Relaxed structures: amorphous SiO2/HfO2 with an oxide layer of 50% Ca and 50% Li

Each slab has the added oxide between SiO2 below and HfO2 above. Learned potentials melted, quenched and relaxed it. DFT then relaxed only its middle, for up to 12 steps.

A slab (Ca4Hf24Li4O102Si24), relaxed in r2SCAN:
158
Lattice="10.5 0 0 0 10.5 0 0 0 28" pbc="T T F"
O 4.413 2.258 5.244
O 3.94 5.146 5.294
O 2.058 3.404 5.433
O 4.41 7.723 5.548
O 5.436 10.142 5.636
O 2.868 0.084 5.705
O 1.858 6.798 5.704
Si 3.628 3.621 5.778
O 9.622 7.086 5.752
O 0.536 1.276 5.942
O 7.02 7.79 5.91
Si 4.308 0.776 5.993
Si 3.434 6.524 6.03
O 0.703 9.109 6.123
Si 5.616 8.594 6.199
O 10.113 3.799 6.274
Si 0.883 2.815 6.362
O 7.891 5.193 6.383
Si 0.564 7.515 6.38
Si 1.424 10.497 6.441
Si 8.194 6.815 6.504
Si 8.693 3.921 7.047
O 8.135 2.381 7.095
O 3.928 3.719 7.367
O 4.317 1.161 7.585
O 3.536 6.479 7.64
O 5.439 8.671 7.816
O 1.507 2.741 7.878
O 0.491 7.145 7.977
O 1.609 0.13 8.063
O 6.822 0.281 8.113
O 8.406 7.182 8.084
Si 4.563 2.6 8.322
Si 7.302 1.797 8.379
O 6.127 2.892 8.419
O 8.848 4.271 8.608
Si 1.221 1.483 8.866
O 5.88 5.764 8.87
Si 4.376 5.903 8.878
Si 9.74 7.282 9.023
Si 6.03 9.64 8.967
O 10.188 1.41 9.316
O 4.07 2.845 9.796
O 7.841 1.889 9.884
O 4.834 10.204 9.91
O 9.956 5.991 9.989
O 7.071 8.916 9.976
Si 8.997 4.703 10.123
O 9.908 8.462 10.123
O 3.482 5.761 10.236
O 1.983 1.572 10.299
Si 9.295 1.886 10.615
O 9.683 3.485 10.932
O 7.651 5.151 10.869
Si 3.217 2.293 11.037
Ca 2.064 7.628 11.528
Si 4.548 10.212 11.536
Si 6.919 8.701 11.568
O 2.915 3.668 11.844
Si 3.727 5.092 11.806
O 6.132 7.281 11.785
Si 9.867 8.326 11.782
O 9.227 1.035 11.914
O 4.062 1.225 11.909
Si 6.693 5.727 12.012
O 3.611 9.04 12.008
O 5.319 4.837 12.08
O 0.467 9.438 12.235
O 6.037 9.901 12.216
O 8.353 8.607 12.305
O 10.436 6.974 12.408
O 3.14 6.194 12.778
Li 10.016 5.108 13.081
O 7.529 5.848 13.363
O 1.434 0.896 13.686
Si 0.795 9.929 13.778
Ca 8.534 1.389 13.902
Ca 4.742 7.784 13.913
O 10.149 3.289 14.024
O 1.553 8.657 14.471
O 3.309 3.249 14.644
Li 0.972 6.718 14.633
O 7.071 3.349 14.696
O 9.87 9.985 14.667
Hf 1.429 2.623 14.817
Hf 8.199 7.096 14.84
O 9.847 5.759 14.922
O 6.748 8.394 14.907
Li 3.618 0.923 15.218
O 3.977 9.598 15.175
Hf 5.187 3.749 15.348
Hf 8.856 3.998 15.513
O 4.867 5.779 15.487
O 9.056 2.006 16.052
O 7.58 5.75 16.131
O 1.832 1.215 16.191
O 5.025 1.781 16.244
O 2.062 6.59 16.231
Hf 2.676 8.562 16.257
Ca 5.884 9.835 16.513
O 0.853 3.646 16.626
O 9.095 7.812 16.695
Hf 9.812 9.667 16.678
O 4.439 8.126 17.216
O 5.402 4.13 17.346
O 8.136 10.407 17.253
O 1.181 9.275 17.381
Hf 5.017 6.234 17.482
O 8.641 4.008 17.627
Hf 1.689 5.265 17.658
Hf 8.555 6.067 17.892
Hf 8.461 1.894 17.963
Hf 1.61 1.995 17.972
Hf 4.778 2.397 18.141
O 2.906 3.525 18.082
O 10.28 1.087 18.506
O 10.487 5.968 18.536
O 3.275 0.989 18.578
O 6.59 1.459 18.561
O 3.327 6.033 18.565
O 6.732 6.328 18.594
Li 1.633 8.957 19.076
O 1.519 2.314 20.24
O 5.02 2.312 20.237
O 8.521 2.312 20.237
O 1.519 7.565 20.247
O 5.018 7.563 20.242
O 8.524 7.562 20.245
O 1.521 5.039 20.439
O 5.02 5.038 20.438
O 8.523 5.037 20.437
O 1.522 10.287 20.437
O 5.022 10.286 20.434
O 8.525 10.285 20.437
Hf 3.272 0.901 20.722
Hf 6.774 0.9 20.722
Hf 10.273 0.901 20.724
Hf 3.271 6.153 20.73
Hf 6.772 6.15 20.728
Hf 10.272 6.153 20.731
Hf 1.52 3.565 21.826
Hf 5.021 3.563 21.823
Hf 8.522 3.563 21.823
Hf 1.521 8.818 21.83
Hf 5.022 8.816 21.826
Hf 8.524 8.815 21.828
O 3.273 2.27 22.193
O 6.771 2.271 22.191
O 10.269 2.269 22.196
O 3.277 7.522 22.202
O 6.769 7.522 22.197
O 10.27 7.52 22.205
O 3.271 9.963 22.25
O 6.773 9.963 22.249
O 3.27 4.711 22.253
O 6.771 4.711 22.251
O 10.271 4.71 22.253
O 10.274 9.962 22.253

A slab (Ca4Hf24Li4O102Si24), relaxed in r2SCAN:
158
Lattice="10.5 0 0 0 10.5 0 0 0 28" pbc="T T F"
O 0.461 9.756 5.165
O 0.655 1.933 5.271
O 9.621 7.134 5.36
O 3.019 0.403 5.598
O 9.746 4.379 5.664
Si 1.363 0.512 5.774
O 8.379 9.39 5.849
Si 9.87 8.713 5.859
Si 10.28 2.947 6.255
Si 9.252 5.818 6.308
O 5.738 10.232 6.278
O 7.651 5.815 6.714
O 3.642 8.702 6.716
Si 4.124 10.233 6.655
O 8.962 2.128 6.793
O 4.944 6.432 6.792
Si 7.14 9.61 6.906
O 2.16 6.698 7.255
O 0.056 8.493 7.312
O 1.25 0.537 7.391
Si 3.674 7.267 7.427
Si 6.43 6.566 7.506
O 0.745 3.134 7.571
O 6.796 8.162 7.569
O 10.139 5.967 7.664
Si 0.728 7.141 7.907
O 7.773 0.113 8.019
O 4.055 0.388 8.149
Si 8.644 1.46 8.245
Si 0.999 1.764 8.428
Li 4.498 3.052 8.532
O 3.815 4.691 8.62
Li 2.073 4.157 8.72
O 10.041 1.317 9.041
O 7.655 2.473 9.004
O 6.143 5.999 9.028
O 3.961 7.389 9.022
Si 4.534 5.863 9.424
O 2.062 2.296 9.472
O 1.038 7.137 9.522
Si 4.409 0.513 9.766
O 5.259 1.915 9.822
Si 6.809 2.276 10.389
O 5.203 9.746 10.434
O 3.251 0.387 10.907
O 6.843 3.749 11.029
O 4.134 5.68 10.956
Si 1.265 7.678 11.06
O 10.471 8.655 11.242
O 7.328 1.135 11.329
O 2.602 8.523 11.276
Li 6.941 9.856 11.323
Ca 1.833 1.999 11.72
Si 3.989 9.349 11.659
O 10.348 0.906 11.864
O 4.902 8.004 12.075
O 1.232 6.514 12.246
Si 10.123 9.881 12.23
Si 4.706 6.442 12.271
Si 6.486 4.223 12.545
O 6.168 5.826 12.45
Li 8.551 1.309 12.706
O 8.529 9.625 12.684
O 1.751 3.955 13.045
O 5.327 3.349 13.131
O 4.082 10.066 13.179
Si 2.073 5.52 13.326
O 7.907 4.408 13.411
O 3.619 6.004 13.382
O 0.631 9.63 13.523
O 8.17 7.248 13.688
Si 7.908 8.823 14.031
O 6.339 9.128 14.171
Si 7.795 5.771 14.374
Si 5.01 10.043 14.533
Si 0.69 0.325 14.674
O 9.817 1.223 14.714
O 2.013 1.266 14.762
Ca 4.092 2.778 14.773
Ca 0.004 3.641 14.778
Ca 0.085 7.611 14.818
O 1.577 5.798 14.855
O 5.599 0.996 14.961
O 6.363 5.772 15.103
O 9.2 5.605 15.22
O 8.903 9.233 15.214
O 4.295 9.676 15.981
O 0.784 9.874 16.023
O 3.907 4.37 16.593
Hf 9.089 0.365 16.7
O 7.554 1.761 16.82
O 3.921 1.72 16.926
O 0.421 4.388 16.864
O 3.956 6.878 16.901
O 0.473 7.008 16.946
Hf 2.209 0.617 17.048
O 0.442 1.642 17.026
O 7.556 4.476 17.013
Hf 2.243 5.627 17.05
Hf 5.789 5.69 17.047
O 7.337 9.82 16.982
Hf 5.77 0.565 17.074
O 7.538 7.013 17.053
Hf 9.195 5.656 17.344
O 2.283 9.445 18.193
O 9.463 9.497 18.192
Hf 7.526 3.043 18.431
Hf 3.967 3.149 18.407
Hf 3.988 8.208 18.393
Hf 7.439 8.411 18.406
Hf 0.424 3.044 18.473
O 5.653 4.253 18.546
Hf 0.526 8.29 18.466
O 5.479 9.524 18.48
O 2.244 4.249 18.571
O 5.759 1.729 18.816
O 9.267 4.249 18.809
O 5.732 6.991 18.837
O 2.226 1.679 18.86
O 9.187 1.711 18.876
O 2.228 6.925 18.855
O 9.273 7.035 18.929
O 0.479 2.856 20.54
O 3.976 2.857 20.538
O 7.478 2.858 20.538
O 0.482 8.109 20.534
O 3.98 8.107 20.535
O 7.482 8.109 20.535
O 0.479 0.329 20.734
O 3.978 0.33 20.73
O 7.481 0.332 20.732
O 0.476 5.58 20.734
O 3.98 5.581 20.733
O 7.477 5.58 20.733
Hf 2.228 1.444 21.022
Hf 5.73 1.445 21.02
Hf 9.23 1.446 21.023
Hf 2.228 6.694 21.018
Hf 5.729 6.696 21.019
Hf 9.226 6.694 21.02
Hf 0.477 4.108 22.124
Hf 3.978 4.108 22.122
Hf 7.476 4.108 22.122
Hf 0.479 9.356 22.121
Hf 3.978 9.358 22.12
Hf 7.48 9.359 22.12
O 2.229 0.003 22.548
O 5.728 0.004 22.544
O 9.228 0.005 22.549
O 2.229 2.812 22.495
O 5.728 2.812 22.492
O 9.23 2.813 22.495
O 2.228 5.254 22.545
O 5.728 5.254 22.547
O 9.225 5.254 22.548
O 2.228 8.062 22.489
O 5.731 8.064 22.49
O 9.229 8.063 22.491

A slab (Ca4Hf24Li4O102Si24), relaxed in r2SCAN:
158
Lattice="10.5 0 0 0 10.5 0 0 0 28" pbc="T T F"
O 3.448 8.718 5.118
O 6.03 9.548 5.247
O 0.634 7.739 5.272
O 8.596 8.468 5.606
O 4.009 0.845 5.714
Si 2.166 7.961 5.843
Si 4.506 9.771 5.829
O 7.993 0.663 5.879
O 9.42 3.087 5.997
Si 7.485 9.611 6.02
O 9.349 5.873 6.089
O 2.666 6.396 6.07
O 3.148 3.468 6.181
Si 9.773 7.464 6.162
O 10.472 0.589 6.263
Si 9.185 1.55 6.557
Si 3.411 1.947 6.776
Si 9.834 4.478 6.803
Si 2.521 4.906 6.778
O 0.948 4.583 6.952
O 1.863 9.152 6.958
Si 1.078 0.036 7.319
O 2.069 1.305 7.435
O 4.611 9.432 7.426
O 7.209 9.273 7.583
O 10.144 7.732 7.739
O 4.399 2.02 8.074
O 3.348 5.159 8.135
O 8.902 1.745 8.157
O 9.188 4.302 8.291
Si 5.838 8.989 8.381
O 0.243 10.16 8.659
O 5.655 7.423 8.77
O 5.684 4.452 8.967
Si 10.226 8.662 9.112
Si 9.151 2.951 9.234
Si 4.821 3.049 9.277
Si 5.631 6 9.571
Si 3.026 5.101 9.744
O 8.712 8.335 9.702
O 6.006 9.733 9.795
O 0.142 2.631 9.92
O 3.452 3.561 10.045
O 1.514 5.517 10.163
O 5.652 2.089 10.266
O 8.173 3.167 10.413
O 4.203 6.044 10.387
O 0.67 8.325 10.406
O 7.015 6.099 10.453
Si 8.127 7.274 10.781
O 9.361 6.281 11.215
Si 6.769 9.769 11.21
O 8.082 0.207 11.351
Si 0.435 5.731 11.399
Si 0.359 2.729 11.513
Li 7.786 4.447 11.506
O 7.21 8.279 11.735
Si 5.723 1.78 11.838
O 1.827 2.157 11.88
O 0.219 4.273 12.039
O 5.633 0.114 12.103
Si 0.947 8.428 12.067
O 1.057 6.773 12.45
O 9.782 1.964 12.478
O 4.441 2.458 12.47
O 2.302 9.126 12.511
Si 8.337 1.225 12.605
O 7.062 2.298 12.567
Li 3.701 10.196 12.655
Si 2.946 2.374 13.039
O 10.248 8.921 13.023
O 2.655 3.638 13.969
Li 10.013 7.238 13.981
O 8.289 0.657 14.094
O 2.923 1.111 14.087
Ca 1.436 9.642 14.671
O 8.247 7.038 14.871
Ca 9.303 2.615 15.029
O 8.005 4.369 15.084
Ca 8.408 9.202 15.137
Li 1.355 5.807 15.413
O 0.58 7.628 15.461
O 0.678 1.089 15.588
Hf 2.153 2.526 15.607
O 0.693 3.941 15.665
Si 8.125 5.758 15.808
O 3.905 2.783 16.809
O 9.356 5.789 16.984
O 6.883 5.919 17.005
O 4.204 9.182 17.098
O 6.88 9.165 17.069
O 9.512 9.519 17.103
Ca 5.483 0.624 17.207
O 4.328 5.959 17.23
O 9.457 2.435 17.286
O 6.655 2.588 17.275
O 1.532 9.503 17.268
O 1.453 5.919 17.374
Hf 0.326 7.774 17.416
Hf 5.402 4.167 17.546
Hf 0.213 0.677 17.638
O 1.471 2.441 17.575
Hf 5.4 7.701 17.623
Hf 0.211 4.183 17.678
Hf 8.086 9.444 18.725
O 3.977 0.725 18.829
Hf 8.013 2.383 18.769
Hf 8.117 5.939 18.828
Hf 2.881 5.959 18.817
O 9.249 7.641 18.824
Hf 2.93 9.448 18.762
Hf 2.964 2.409 18.895
O 9.234 0.656 19.029
O 4.058 4.143 19.04
O 9.203 4.233 19.064
O 4.054 7.684 19.13
O 6.774 0.627 19.189
O 6.662 4.312 19.2
O 6.718 7.631 19.221
O 1.534 7.713 19.192
O 1.484 0.636 19.287
O 1.512 4.246 19.293
O 2.632 2.447 20.914
O 7.882 2.437 20.915
O 2.635 5.936 20.909
O 7.884 5.939 20.912
O 2.634 9.439 20.913
O 7.885 9.433 20.914
O 0.105 2.442 21.105
O 5.357 2.437 21.108
O 0.108 5.939 21.102
O 5.359 5.937 21.105
O 0.11 9.442 21.108
O 5.358 9.436 21.105
Hf 1.222 0.692 21.398
Hf 6.473 0.686 21.398
Hf 1.225 4.191 21.395
Hf 6.474 4.188 21.398
Hf 1.225 7.688 21.393
Hf 6.477 7.686 21.398
Hf 3.888 2.438 22.496
Hf 9.139 2.439 22.498
Hf 3.889 5.936 22.494
Hf 9.142 5.937 22.495
Hf 3.89 9.435 22.495
Hf 9.14 9.437 22.497
O 2.596 0.694 22.867
O 5.036 0.685 22.921
O 7.845 0.688 22.868
O 10.286 0.69 22.923
O 2.597 4.194 22.871
O 5.039 4.187 22.922
O 7.848 4.191 22.868
O 10.289 4.189 22.921
O 2.598 7.688 22.865
O 5.038 7.686 22.922
O 7.849 7.689 22.871
O 10.29 7.687 22.918

A slab (Ca4Hf24Li4O102Si24), relaxed in r2SCAN:
158
Lattice="10.5 0 0 0 10.5 0 0 0 28" pbc="T T F"
O 0.962 0.732 5.338
O 6.463 9.793 5.285
O 8.982 10.395 5.346
O 8.366 7.775 5.523
O 3.79 0.089 5.566
O 9.45 2.54 5.586
O 7.145 3.904 5.665
Si 9.97 1.032 5.946
O 9.337 5.275 5.896
Si 7.912 9.303 5.864
O 4.889 5.607 5.969
O 4.597 8.189 6.013
Si 5.062 9.721 6.123
Si 2.286 0.317 6.202
O 4.737 3.018 6.209
Si 8.681 3.822 6.233
Si 5.747 4.28 6.4
Si 9.066 6.73 6.577
Si 4.341 6.861 6.874
O 0.046 7.358 6.907
O 1.889 9.407 6.914
O 2.49 1.681 7.076
O 2.732 6.909 7.219
Si 3.699 2.698 7.398
Si 1.471 7.931 7.471
O 7.829 9.237 7.497
O 9.979 0.842 7.562
O 5.452 10.163 7.662
O 8.011 6.479 7.837
O 8.748 3.639 7.853
O 3.157 4.156 7.939
O 6.177 4.528 7.951
O 5.326 6.929 8.183
O 4.516 2.015 8.617
O 0.675 4.201 8.577
Si 6.609 5.971 8.558
Si 6.807 9.943 8.552
O 7.616 0.863 8.812
Si 9.23 0.821 8.967
O 1.289 8.252 9.041
Si 9.739 3.698 9.102
Si 2.157 4.328 9.253
O 9.839 10.091 9.749
O 9.626 2.205 9.792
O 9.419 7.475 9.929
Si -0.001 8.578 9.991
O 6.716 9.359 10.067
Si 4.405 2.452 10.17
O 2.924 3.276 10.239
O 6.721 5.8 10.183
O 5.692 3.409 10.333
O 9.496 4.681 10.373
O 1.695 5.429 10.421
Li 8.509 6.397 10.972
Si 6.13 4.636 11.268
Si 0.349 4.999 11.328
O 4.212 1.555 11.453
O 0.648 8.896 11.483
Si 7.127 9.776 11.635
O 7.137 0.829 12.035
Ca 8.843 2.473 12.12
O 0.605 3.628 12.102
O 8.57 9.181 12.143
O 4.872 5.083 12.182
O 7.356 4.254 12.262
O 10.305 6.17 12.299
O 5.945 8.999 12.503
Ca 2.77 3.182 12.585
Si 10.11 9.343 12.624
Li 3.667 6.477 12.709
O 10.4 0.368 13.168
Ca 5.017 0.816 13.355
O 2.452 1.31 13.739
O 2.026 6.551 13.697
Si 0.457 6.725 13.706
O 10.351 8.29 13.856
Si 5.912 8.173 13.954
Ca 6.268 5.101 14.086
O 7.213 7.266 14.124
O 4.69 7.135 14.171
Si 1.001 0.974 14.298
O 5.323 2.719 14.709
O 0.228 2.304 14.88
Li 8.794 7.525 14.852
O 5.594 9.517 14.93
O 10.159 6.079 14.956
Li 3.02 7.441 14.974
O 1.065 10.408 15.534
O 6.337 4.626 16.549
Hf 5.088 2.852 16.58
Hf 10.343 2.77 16.748
O 9.037 4.341 16.712
O 3.815 4.478 16.744
O 1.108 7.786 16.725
O 9.073 7.972 16.701
O 9.346 0.848 16.813
O 4.229 0.871 16.783
O 1.08 4.418 16.752
O 3.792 7.813 16.767
O 6.316 7.752 16.866
Hf 5.118 9.447 16.881
Hf 10.478 9.523 16.933
Hf 10.425 6.089 16.966
Hf 5.154 6.146 17.237
O 6.738 2.429 17.796
O 1.448 2.297 17.956
O 6.723 9.891 18.019
Hf 2.468 4.32 18.237
Hf 7.726 4.343 18.189
Hf 7.796 7.88 18.246
Hf 2.833 0.877 18.299
Hf 8.023 0.907 18.301
Hf 2.44 7.854 18.288
O 1.458 9.781 18.284
O 1.382 6.094 18.543
O 6.607 6.055 18.642
O 9.117 6.145 18.636
O 3.888 2.671 18.73
O 9.156 2.689 18.732
O 3.954 9.558 18.723
O 9.185 9.576 18.747
O 3.863 6.114 18.776
O 2.75 0.873 20.392
O 8.003 0.878 20.378
O 2.751 4.362 20.399
O 8.003 4.374 20.378
O 2.753 7.86 20.392
O 8.005 7.872 20.375
O 0.028 0.874 20.588
O 5.274 0.874 20.576
O 0.029 4.372 20.591
O 5.276 4.372 20.581
O 0.031 7.875 20.583
O 5.277 7.87 20.572
Hf 4.156 2.622 20.878
Hf 9.413 2.624 20.87
Hf 4.159 6.12 20.877
Hf 9.414 6.125 20.866
Hf 4.16 9.621 20.869
Hf 9.415 9.624 20.867
Hf 1.496 0.87 21.979
Hf 6.744 0.875 21.961
Hf 1.494 4.369 21.983
Hf 6.748 4.375 21.963
Hf 1.496 7.87 21.977
Hf 6.747 7.874 21.958
O 8.034 2.628 22.335
O 8.035 6.128 22.33
O 2.787 9.616 22.34
O 8.035 9.625 22.328
O 0.344 2.622 22.407
O 2.787 2.615 22.356
O 5.595 2.624 22.397
O 0.343 6.125 22.403
O 2.786 6.119 22.351
O 5.596 6.128 22.397
O 0.345 9.622 22.404
O 5.596 9.624 22.391

A slab (Ca4Hf24Li4O102Si24), relaxed in r2SCAN:
158
Lattice="10.5 0 0 0 10.5 0 0 0 28" pbc="T T F"
O 3.967 4.629 5.363
O 3.258 1.998 5.598
O 1.226 3.705 5.654
O 4.621 7.228 5.696
Si 2.859 3.557 5.958
O 6.643 5.344 6.026
Si 5.016 5.669 6.11
O 9.648 1.973 6.426
O 9.304 4.615 6.406
O 6.356 9.007 6.36
O 3.869 9.921 6.415
O 8.404 7.239 6.464
Si 10.417 3.417 6.636
Si 4.815 8.59 6.63
O 8.76 9.915 6.587
Si 3.644 0.997 6.845
Si 8.084 5.656 6.79
Si 7.81 8.662 6.992
Si 8.967 0.831 7.375
O 5.014 1.647 7.433
O 2.965 3.715 7.569
O 4.716 5.544 7.687
O 7.546 1.38 7.933
O 2.458 1.23 7.987
O 0.539 3.223 8.155
O 4.599 8.04 8.159
O 2.336 6.853 8.343
O 8.011 5.58 8.419
Si 2.073 2.758 8.521
Si 6.07 1.26 8.58
Si 3.93 6.607 8.585
O 7.625 8.585 8.625
O 9.85 0.458 8.669
O 5.637 10.237 8.949
O 10.43 6.488 9.143
O 0.984 8.976 9.235
Si 1.213 7.393 9.409
Si 9.081 5.706 9.62
Si 6.722 9.282 9.766
Si 0.302 10.351 9.802
O 6.13 2.206 9.883
O 9.231 4.135 10.011
O 4.084 5.986 10.048
O 2.583 3.095 10.053
O 1.289 0.972 10.268
O 6.12 8.048 10.601
O 7.396 10.353 10.804
O 8.572 6.48 10.981
O 1.553 7.144 10.981
Ca 3.186 0.328 11.053
O 9.866 9.866 11.058
O 3.714 8.467 11.306
Si 5.831 2.559 11.444
Si 9.59 3.427 11.405
O 5.638 4.2 11.364
Si 4.411 5.213 11.386
O 9.195 1.867 11.492
Si 8.697 0.279 11.691
Si 2.121 3.205 11.651
O 0.623 3.794 11.693
O 4.586 1.74 11.935
Si 5.157 7.983 11.9
O 3.147 4.472 12.12
Si 2.279 8.113 12.056
O 1.755 9.573 12.329
O 4.885 6.41 12.403
O 8.816 4.399 12.52
Si 8.725 6.062 12.542
O 6.902 2.515 12.669
O 2.18 2.04 12.755
O 5.601 8.904 13.07
O 8.646 0.004 13.275
O 9.937 6.805 13.29
O 2.456 7.276 13.44
O 7.429 6.17 13.525
Ca 0.598 0.335 13.62
Li 3.937 2.252 13.619
Li 7.766 1.449 13.997
Hf 7.044 4.139 13.97
Ca 3.628 5.51 14.316
O 5.138 3.779 14.565
Ca 6.98 8.456 14.587
Hf 0.828 6.853 14.691
O 8.429 3.038 14.777
O 1.491 4.973 14.855
Li 3.344 8.602 14.943
O 1.1 9.011 14.998
O 4.937 8.951 15.76
O 6.966 4.689 16.246
O 2.613 7.302 16.276
O 0.089 2.144 16.401
O 3.358 2.312 16.423
O 6.68 2.134 16.542
O 3.463 4.825 16.464
O 10.279 7.19 16.455
Hf 1.581 3.78 16.558
O 10.186 4.59 16.625
O 6.76 7.461 16.62
Hf 8.607 3.361 16.738
Hf 5.129 3.628 16.703
Hf 1.104 8.761 16.972
Si 5.649 8.82 17.186
Li 8.553 8.591 17.287
O 7.095 9.734 17.269
O 9.927 9.819 17.405
O 1.885 10.43 17.739
Hf 3.27 6.282 17.936
Hf 0.055 1.049 18.049
Hf 6.914 6.1 18.037
O 4.898 10.301 17.985
Hf 6.676 0.966 18.101
Hf 3.386 1.169 18.073
O 1.61 5.073 18.138
Hf 10.174 5.996 18.133
O 5.141 5.118 18.17
O 8.467 4.794 18.344
O 8.629 1.961 18.374
O 5.058 7.753 18.406
O 5.088 2.375 18.534
O 1.658 2.374 18.554
O 8.618 7.362 18.62
O 1.553 7.573 18.596
O 3.351 1.142 20.202
O 6.848 1.144 20.2
O 10.346 1.142 20.197
O 3.351 6.392 20.201
O 6.844 6.393 20.202
O 10.349 6.391 20.198
O 3.352 3.669 20.393
O 6.845 3.67 20.395
O 10.35 3.667 20.393
O 3.351 8.919 20.394
O 6.847 8.921 20.392
O 10.349 8.919 20.393
Hf 1.601 2.553 20.681
Hf 5.098 2.552 20.685
Hf 8.598 2.553 20.682
Hf 1.599 7.805 20.679
Hf 5.099 7.802 20.683
Hf 8.598 7.804 20.682
Hf 3.351 5.139 21.784
Hf 6.848 5.138 21.786
Hf 10.35 5.139 21.781
Hf 3.351 10.388 21.785
Hf 6.85 10.39 21.784
Hf 10.35 10.392 21.782
O 1.595 1.185 22.154
O 5.103 1.183 22.16
O 8.601 1.183 22.157
O 1.602 3.991 22.208
O 5.097 3.989 22.215
O 8.598 3.989 22.208
O 1.596 6.433 22.151
O 5.099 6.432 22.158
O 8.601 6.43 22.152
O 1.602 9.243 22.206
O 5.1 9.24 22.211
O 8.598 9.241 22.208

A slab (Ca4Hf24Li4O102Si24), relaxed in r2SCAN:
158
Lattice="10.5 0 0 0 10.5 0 0 0 28" pbc="T T F"
O 2.502 4.258 5.073
O 5.231 5.897 5.295
O 10.445 3.09 5.491
Si 3.899 4.96 5.722
O 7.493 2.953 5.917
O 4.702 3.563 6.05
O 7.966 6.501 5.952
Si 1.437 3.488 6.086
Si 9.06 3.06 6.432
Si 6.396 6.218 6.439
O 0.376 6.528 6.465
O 2.119 2.193 6.75
O 3.147 6.063 6.695
Si 6.14 3.351 6.799
Si 9.309 6.097 6.834
O 9.16 4.525 7.076
O 5.918 7.503 7.295
O 1.319 4.409 7.446
O 6.425 4.864 7.376
Si 1.668 5.991 7.385
O 9.197 1.808 7.465
O 5.834 2.175 7.869
O 5.696 10.062 8.033
O 3.481 0.656 8.115
Si 2.323 1.757 8.302
O 9.209 6.753 8.283
Si 5.029 0.92 8.533
Si 6.169 8.598 8.454
O 7.749 8.847 8.646
O 0.892 1.212 8.824
Si 9.854 1.72 8.947
O 1.892 6.64 8.865
O 2.951 2.851 9.344
Si 8.95 7.933 9.319
O 9.011 0.563 9.736
O 0 8.399 9.689
O 9.671 3.048 9.858
O 5.507 8.334 9.916
O 4.863 1.248 10.104
Si 1.141 7.286 10.159
Si 3.855 2.394 10.639
O 7.36 4.041 10.662
O 8.322 7.408 10.729
O 0.316 6.143 10.949
O 6.676 10.447 11.015
Si 8.225 0.397 11.139
O 2.32 7.821 11.14
Si 8.73 3.338 11.166
O 4.774 3.512 11.306
Si 5.648 9.178 11.301
Si 6.079 4.497 11.597
O 2.802 1.818 11.74
O 5.432 5.912 11.678
O 8.39 1.858 11.882
O 4.185 9.495 11.89
O 1.699 4.2 11.978
O 8.897 9.658 11.966
Si 8.149 8.177 12.127
Li 1.171 0.518 12.293
O 9.569 4.208 12.255
Si 0.42 5.199 12.269
O 6.552 8.422 12.447
Si 2.872 8.671 12.437
Si 2.069 2.835 12.845
O 6.654 4.055 13.084
O 1.649 9.466 13.053
Ca 3.826 5.366 13.234
O 0.783 2.016 13.314
O 8.569 7.473 13.486
O 0.647 5.963 13.638
O 3.506 7.682 13.634
O 3.072 3.336 13.952
Li 7.055 0.569 14.449
Ca 0.065 8.112 14.36
Ca 9.727 2.822 14.613
Si 6.704 4.765 14.552
O 6.18 6.316 14.59
O 5.752 9.788 14.73
O 8.448 9.794 14.839
Hf 7.087 8.187 14.876
O 8.211 4.498 15.131
Li 4.048 2.663 15.265
O 5.489 3.998 15.346
Si 3.223 7.587 15.273
O 3.354 5.972 15.578
O 1.835 8.221 15.637
O 6.949 1.309 16.329
O 10.193 1.265 16.378
O 7.973 7.003 16.396
O 4.188 8.422 16.359
O 3.618 0.939 16.485
Ca 1.6 10.354 16.502
O 10.494 3.804 16.579
Hf 5.296 10.367 16.569
O 10.216 9.068 16.737
O 3.325 3.55 16.803
Hf 8.733 10.408 16.764
O 6.959 9.161 16.926
Hf 1.755 4.9 16.97
Hf 8.864 5.174 17.045
Hf 4.906 4.94 17.072
O 0.254 6.282 17.081
O 6.925 4.47 17.378
O 2.981 5.992 18.085
O 5.414 6.627 18.055
Hf 10.445 2.363 18.189
Hf 6.968 2.582 18.161
O 1.66 1.247 18.345
Hf 3.479 2.136 18.263
Hf 7.15 7.603 18.258
Hf 3.645 7.816 18.342
Hf 10.376 7.843 18.273
O 5.397 1.202 18.363
O 8.54 1.239 18.412
O 5.034 3.684 18.721
O 8.869 3.737 18.673
O 1.546 3.809 18.698
O 8.762 6.471 18.693
O 1.777 8.704 18.652
O 5.233 9.101 18.776
O 8.668 9.087 18.771
Li 6.836 10.435 18.838
O 3.463 2.548 20.404
O 10.466 2.548 20.403
O 6.965 2.551 20.402
O 3.464 7.799 20.406
O 6.968 7.8 20.405
O 10.467 7.799 20.405
O 3.47 5.075 20.599
O 6.971 5.077 20.597
O 10.471 5.076 20.6
O 3.469 10.324 20.599
O 6.97 10.326 20.597
O 10.47 10.324 20.599
Hf 1.72 3.96 20.889
Hf 5.22 3.962 20.887
Hf 8.72 3.962 20.887
Hf 1.719 9.211 20.891
Hf 5.219 9.212 20.888
Hf 8.719 9.212 20.889
Hf 3.47 1.297 21.988
Hf 6.97 1.298 21.986
Hf 10.47 1.297 21.987
Hf 3.472 6.545 21.99
Hf 6.971 6.546 21.989
Hf 10.472 6.547 21.99
O 1.72 0.149 22.413
O 5.221 0.15 22.412
O 8.72 0.15 22.413
O 1.716 2.59 22.362
O 5.217 2.591 22.358
O 8.717 2.591 22.359
O 1.722 5.398 22.414
O 5.222 5.4 22.413
O 8.721 5.4 22.413
O 1.717 7.84 22.365
O 5.217 7.841 22.361
O 8.72 7.841 22.363
